Relaxed structures: F-43m AgI(100) on Cmce Ba5Sb4(100)

4 cells of AgI(100) on 1 of Ba5Sb4(100), with [01-1] along [010]; the film is strained by −1.1% and −1.6% in the plane and +2.5% along its normal. The learned potential PET-MAD placed the film on the substrate, for up to three pairs of terminations. DFT then relaxed up to 6 Å on each side of the interface, with the rest of the substrate held and the rest of the film rigid, and the same atoms of each slab alone.

The interface (24 Ag, 30 Ba, 24 I and 24 Sb atoms), relaxed in r2SCAN+rVV10:
102
Lattice="9.0642 0 0 0 9.1066 0 0 0 60.48" pbc="T T F"
Sb 9.062 -0.001 7.414
Sb 4.533 4.553 7.418
Ba 2.857 1.688 8.306
Ba 7.39 2.866 8.313
Ba 1.677 6.245 8.307
Ba 6.205 7.418 8.313
Sb 5.549 1.024 10.812
Sb 1.018 3.528 10.809
Sb 8.053 5.58 10.811
Sb 3.52 8.085 10.816
Ba 4.533 4.554 10.904
Ba 9.063 9.105 10.903
Ba 2.992 1.511 13.451
Ba 7.524 3.042 13.451
Ba 1.54 6.064 13.451
Ba 6.072 7.596 13.451
Sb 0 0 14.387
Sb 4.532 4.553 14.387
Sb 4.532 0 16.217
Sb 0 4.553 16.217
Ba 7.524 1.511 17.152
Ba 2.992 3.042 17.152
Ba 6.072 6.064 17.152
Ba 1.54 7.596 17.152
Ba 4.532 0 19.755
Sb 1.024 1.03 19.755
Sb 5.556 3.524 19.755
Ba 0 4.553 19.755
Sb 3.509 5.583 19.755
Sb 8.041 8.077 19.755
Ba 7.524 1.511 22.357
Ba 2.992 3.042 22.357
Ba 6.072 6.064 22.357
Ba 1.54 7.596 22.357
Sb 4.532 0 23.293
Sb 0 4.553 23.293
Sb 0 0 25.123
Sb 4.532 4.553 25.123
Ba 2.992 1.511 26.059
Ba 7.524 3.042 26.059
Ba 1.54 6.064 26.059
Ba 6.072 7.596 26.059
Ba 4.534 4.555 28.604
Ba 0.002 9.102 28.606
Sb 5.542 1.02 28.661
Sb 1.01 3.53 28.662
Sb 8.06 5.574 28.663
Sb 3.528 8.083 28.665
Ba 2.832 1.707 31.271
Ba 7.362 2.839 31.268
Ba 1.714 6.267 31.29
Ba 6.247 7.386 31.291
Sb 0.004 0.002 32.05
Sb 4.535 4.546 32.049
I 9.047 4.561 33.491
I 4.525 9.1 33.493
Ag 0.155 1.49 34.302
Ag 4.697 3.066 34.305
Ag 4.355 6.026 34.305
Ag 8.896 7.633 34.309
I 6.899 2.238 35.945
I 2.365 2.316 35.937
I 6.686 6.793 35.939
I 2.155 6.868 35.944
Ag 2.275 0.044 37.595
Ag 6.808 4.518 37.596
Ag 2.243 4.588 37.596
Ag 6.776 9.065 37.597
I 4.526 0.003 39.273
I 9.058 0.003 39.273
I 4.526 4.557 39.273
I 9.058 4.557 39.273
Ag 4.526 2.28 40.935
Ag 9.058 2.28 40.935
Ag 4.526 6.833 40.935
Ag 9.058 6.833 40.935
I 2.26 2.28 42.61
I 6.792 2.28 42.61
I 2.26 6.833 42.61
I 6.792 6.833 42.61
Ag 2.26 0.003 44.272
Ag 6.792 0.003 44.272
Ag 2.26 4.557 44.272
Ag 6.792 4.557 44.272
I 4.526 0.003 45.946
I 9.058 0.003 45.946
I 4.526 4.557 45.946
I 9.058 4.557 45.946
Ag 0 2.296 47.604
Ag 4.52 2.262 47.604
Ag 4.532 6.85 47.604
Ag 9.052 6.816 47.604
I 2.26 2.296 49.33
I 6.79 2.288 49.319
I 2.258 6.842 49.319
I 6.792 6.85 49.33
Ag 1.471 0.008 50.783
Ag 7.588 0.018 50.789
Ag 3.056 4.572 50.789
Ag 6.003 4.562 50.783
I 0 0.013 53.041
I 4.532 4.567 53.041

The strained slab of F-43m AgI(100) alone (24 Ag and 24 I atoms), relaxed in r2SCAN+rVV10:
48
Lattice="9.0642 0 0 0 9.1066 0 0 0 34.56" pbc="T T F"
I 8.586 4.554 6.932
I 4.051 9.101 6.938
Ag 0.337 5.998 9.04
Ag 4.752 1.464 9.072
Ag 0.188 3.086 9.083
Ag 4.838 7.658 9.061
I 2.363 2.261 10.539
I 2.466 6.808 10.546
I 7.008 6.859 10.521
I 6.889 2.301 10.565
Ag 6.776 0.004 12.211
Ag 2.244 4.529 12.212
Ag 6.76 4.614 12.207
Ag 2.228 9.082 12.205
I 4.526 0.005 13.896
I 9.058 0.005 13.896
I 4.526 4.558 13.896
I 9.058 4.558 13.896
Ag 4.526 2.282 15.558
Ag 9.058 2.282 15.558
Ag 4.526 6.835 15.558
Ag 9.058 6.835 15.558
I 2.26 2.282 17.232
I 6.792 2.282 17.232
I 2.26 6.835 17.232
I 6.792 6.835 17.232
Ag 2.26 0.005 18.894
Ag 6.792 0.005 18.894
Ag 2.26 4.558 18.894
Ag 6.792 4.558 18.894
I 4.526 0.005 20.568
I 9.058 0.005 20.568
I 4.526 4.558 20.568
I 9.058 4.558 20.568
Ag 0 2.298 22.227
Ag 4.519 2.264 22.226
Ag 9.052 6.817 22.226
Ag 4.532 6.851 22.227
I 6.79 2.29 23.942
I 2.257 6.843 23.942
I 2.26 2.298 23.952
I 6.792 6.851 23.952
Ag 1.471 0.01 25.406
Ag 7.588 0.02 25.412
Ag 3.056 4.574 25.412
Ag 6.003 4.563 25.406
I 0 0.015 27.663
I 4.532 4.568 27.663

The interface (24 Ag, 30 Ba, 24 I and 24 Sb atoms), relaxed in r2SCAN+rVV10:
102
Lattice="9.0642 0 0 0 9.1066 0 0 0 57.6" pbc="T T F"
Sb 9.062 -0.001 7.093
Sb 4.533 4.553 7.097
Ba 2.857 1.688 7.986
Ba 7.39 2.866 7.992
Ba 1.677 6.245 7.987
Ba 6.205 7.418 7.992
Sb 5.549 1.024 10.491
Sb 1.018 3.528 10.489
Sb 8.053 5.58 10.49
Sb 3.52 8.085 10.495
Ba 4.533 4.554 10.583
Ba 9.063 9.105 10.583
Ba 2.992 1.511 13.13
Ba 7.524 3.042 13.13
Ba 1.54 6.064 13.13
Ba 6.072 7.596 13.13
Sb 0 0 14.066
Sb 4.532 4.553 14.066
Sb 4.532 0 15.896
Sb 0 4.553 15.896
Ba 7.524 1.511 16.832
Ba 2.992 3.042 16.832
Ba 6.072 6.064 16.832
Ba 1.54 7.596 16.832
Ba 4.532 0 19.434
Sb 1.024 1.03 19.434
Sb 5.556 3.524 19.434
Ba 0 4.553 19.434
Sb 3.509 5.583 19.434
Sb 8.041 8.077 19.434
Ba 7.524 1.511 22.037
Ba 2.992 3.042 22.037
Ba 6.072 6.064 22.037
Ba 1.54 7.596 22.037
Sb 4.532 0 22.972
Sb 0 4.553 22.972
Sb 0 0 24.802
Sb 4.532 4.553 24.802
Ba 2.992 1.511 25.738
Ba 7.524 3.042 25.738
Ba 1.54 6.064 25.738
Ba 6.072 7.596 25.738
Ba 9.052 0.01 28.239
Ba 4.544 4.562 28.241
Sb 5.547 1.028 28.383
Sb 1.018 3.534 28.387
Sb 8.046 5.581 28.384
Sb 3.513 8.086 28.386
Ba 3.008 1.552 31.029
Ba 1.52 6.104 31.028
Ba 7.575 3.061 31.091
Ba 6.02 7.616 31.086
Sb 9.045 0.003 31.467
Sb 4.549 4.556 31.471
I 5.723 1.325 33.623
I 7.856 5.888 33.627
I 1.371 2.885 33.955
I 3.132 7.432 33.962
Ag 4.035 4.431 34.062
Ag 0.454 8.984 34.066
Ag 6.574 3.77 35.022
Ag 6.981 8.313 35.044
Ag 2.856 0.882 35.351
Ag 1.644 5.436 35.369
I 4.321 4.366 36.953
I 0.178 8.92 36.953
I 8.675 4.371 37.122
I 4.879 8.925 37.123
Ag 4.512 2.098 38.68
Ag 9.044 2.098 38.68
Ag 4.512 6.651 38.68
Ag 9.044 6.651 38.68
I 2.246 2.098 40.355
I 6.778 2.098 40.355
I 2.246 6.652 40.355
I 6.778 6.652 40.355
Ag 2.246 4.375 42.017
Ag 6.778 4.375 42.017
Ag 2.246 8.928 42.017
Ag 6.778 8.928 42.017
I 4.512 4.375 43.691
I 9.044 4.375 43.691
I 4.512 8.928 43.691
I 9.044 8.928 43.691
Ag 4.512 2.098 45.353
Ag 9.044 2.098 45.353
Ag 4.512 6.651 45.353
Ag 9.044 6.651 45.353
I 2.232 2.031 47.041
I 6.788 2.026 47.046
I 2.256 6.58 47.046
I 6.764 6.585 47.041
Ag 2.079 4.22 48.799
Ag 6.881 4.241 48.786
Ag 2.349 8.795 48.786
Ag 6.611 8.774 48.799
Ag 9.002 2.404 49.776
Ag 4.47 6.957 49.776
I 4.49 4.341 50.327
I 9.022 8.894 50.327
I 4.489 0.429 50.491
I 9.021 4.983 50.491

The strained slab of F-43m AgI(100) alone (24 Ag and 24 I atoms), relaxed in r2SCAN+rVV10:
48
Lattice="9.0642 0 0 0 9.1066 0 0 0 30.24" pbc="T T F"
I 1.776 1.984 6.657
I 6.279 6.785 6.659
I 6.924 2.309 6.787
I 2.297 6.457 6.759
Ag 4.347 1.881 7.423
Ag 8.822 6.995 7.551
Ag 2.149 8.808 8.275
Ag 6.619 9.068 8.303
Ag 2.55 4.089 8.36
Ag 7.074 4.703 8.367
I 0.189 4.391 10.112
I 4.721 4.375 10.112
I 4.368 8.948 10.102
I 8.908 8.918 10.087
Ag 4.499 2.106 11.773
Ag 9.031 2.106 11.773
Ag 4.499 6.659 11.773
Ag 9.031 6.659 11.773
I 2.232 2.106 13.447
I 6.765 2.106 13.447
I 2.232 6.659 13.447
I 6.765 6.659 13.447
Ag 2.233 4.382 15.11
Ag 6.765 4.382 15.11
Ag 2.233 8.936 15.11
Ag 6.765 8.936 15.11
I 4.499 4.382 16.784
I 9.031 4.382 16.784
I 4.499 8.936 16.784
I 9.031 8.936 16.784
Ag 4.499 2.106 18.446
Ag 9.031 2.106 18.446
Ag 4.499 6.659 18.446
Ag 9.031 6.659 18.446
I 2.219 2.039 20.134
I 6.774 2.034 20.139
I 2.242 6.587 20.139
I 6.751 6.592 20.134
Ag 2.065 4.228 21.892
Ag 6.868 4.249 21.878
Ag 2.336 8.802 21.878
Ag 6.597 8.781 21.892
Ag 8.988 2.412 22.869
Ag 4.456 6.965 22.869
I 4.476 4.348 23.419
I 9.008 8.902 23.419
I 4.475 0.437 23.583
I 9.008 4.99 23.583
